Relaxed crystal structures

Pd3Se4 (Fd-3m), relaxed in r2SCAN+rVV10:
{"group": "Fd-3m", "origin": 2, "cell": {"a": 10.498}, "sites": [["Pd", "8a", 0.125, 0.125, 0.125], ["Pd", "16d", 0.5, 0.5, 0.5], ["Se", "32e", 0.2599, 0.2599, 0.2599]]}

CuRh2S4 (Fd-3m), relaxed in r2SCAN+rVV10:
{"group": "Fd-3m", "origin": 2, "cell": {"a": 9.767}, "sites": [["Cu", "8a", 0.125, 0.125, 0.125], ["Rh", "16d", 0.5, 0.5, 0.5], ["S", "32e", 0.2585, 0.2585, 0.2585]]}

CuTi2S4 (Fd-3m), relaxed in r2SCAN+rVV10:
{"group": "Fd-3m", "origin": 2, "cell": {"a": 9.946}, "sites": [["Cu", "8a", 0.125, 0.125, 0.125], ["Ti", "16d", 0.5, 0.5, 0.5], ["S", "32e", 0.2544, 0.2544, 0.2544]]}

CuTi2S4 (Fd-3m), relaxed in PBEsol:
{"group": "Fd-3m", "origin": 2, "cell": {"a": 9.869}, "sites": [["Cu", "8a", 0.125, 0.125, 0.125], ["Ti", "16d", 0.5, 0.5, 0.5], ["S", "32e", 0.2541, 0.2541, 0.2541]]}

Ni3S4 (Fd-3m), relaxed in r2SCAN+rVV10:
{"group": "Fd-3m", "origin": 2, "cell": {"a": 9.38}, "sites": [["Ni", "8a", 0.125, 0.125, 0.125], ["Ni", "16d", 0.5, 0.5, 0.5], ["S", "32e", 0.2581, 0.2581, 0.2581]]}

Yb2MgS4 (Fd-3m), relaxed in r2SCAN+rVV10:
{"group": "Fd-3m", "origin": 2, "cell": {"a": 10.966}, "sites": [["Yb", "16c", 0, 0, 0], ["Mg", "8b", 0.375, 0.375, 0.375], ["S", "32e", 0.2455, 0.2455, 0.2455]]}

Lu2MgS4 (Fd-3m), relaxed in r2SCAN+rVV10:
{"group": "Fd-3m", "origin": 2, "cell": {"a": 10.908}, "sites": [["Lu", "16c", 0, 0, 0], ["Mg", "8b", 0.375, 0.375, 0.375], ["S", "32e", 0.2445, 0.2445, 0.2445]]}

CuZr2S4 (Fd-3m), relaxed in r2SCAN+rVV10:
{"group": "Fd-3m", "origin": 2, "cell": {"a": 10.366}, "sites": [["Cu", "8a", 0.125, 0.125, 0.125], ["Zr", "16d", 0.5, 0.5, 0.5], ["S", "32e", 0.2511, 0.2511, 0.2511]]}

CuRh2Se4 (Fd-3m), relaxed in r2SCAN+rVV10:
{"group": "Fd-3m", "origin": 2, "cell": {"a": 10.258}, "sites": [["Cu", "8a", 0.125, 0.125, 0.125], ["Rh", "16d", 0.5, 0.5, 0.5], ["Se", "32e", 0.2586, 0.2586, 0.2586]]}

NiRh2S4 (Fd-3m), relaxed in r2SCAN+rVV10:
{"group": "Fd-3m", "origin": 2, "cell": {"a": 9.632}, "sites": [["Ni", "8a", 0.125, 0.125, 0.125], ["Rh", "16d", 0.5, 0.5, 0.5], ["S", "32e", 0.2547, 0.2547, 0.2547]]}

NiCo2S4 (Fd-3m), relaxed in r2SCAN+rVV10:
{"group": "Fd-3m", "origin": 2, "cell": {"a": 9.268}, "sites": [["Ni", "8a", 0.125, 0.125, 0.125], ["Co", "16d", 0.5, 0.5, 0.5], ["S", "32e", 0.2588, 0.2588, 0.2588]]}

CuIr2S4 (Fd-3m), relaxed in r2SCAN+rVV10:
{"group": "Fd-3m", "origin": 2, "cell": {"a": 9.818}, "sites": [["Cu", "8a", 0.125, 0.125, 0.125], ["Ir", "16d", 0.5, 0.5, 0.5], ["S", "32e", 0.2595, 0.2595, 0.2595]]}

CuHf2S4 (Fd-3m), relaxed in r2SCAN+rVV10:
{"group": "Fd-3m", "origin": 2, "cell": {"a": 10.282}, "sites": [["Cu", "8a", 0.125, 0.125, 0.125], ["Hf", "16d", 0.5, 0.5, 0.5], ["S", "32e", 0.2518, 0.2518, 0.2518]]}
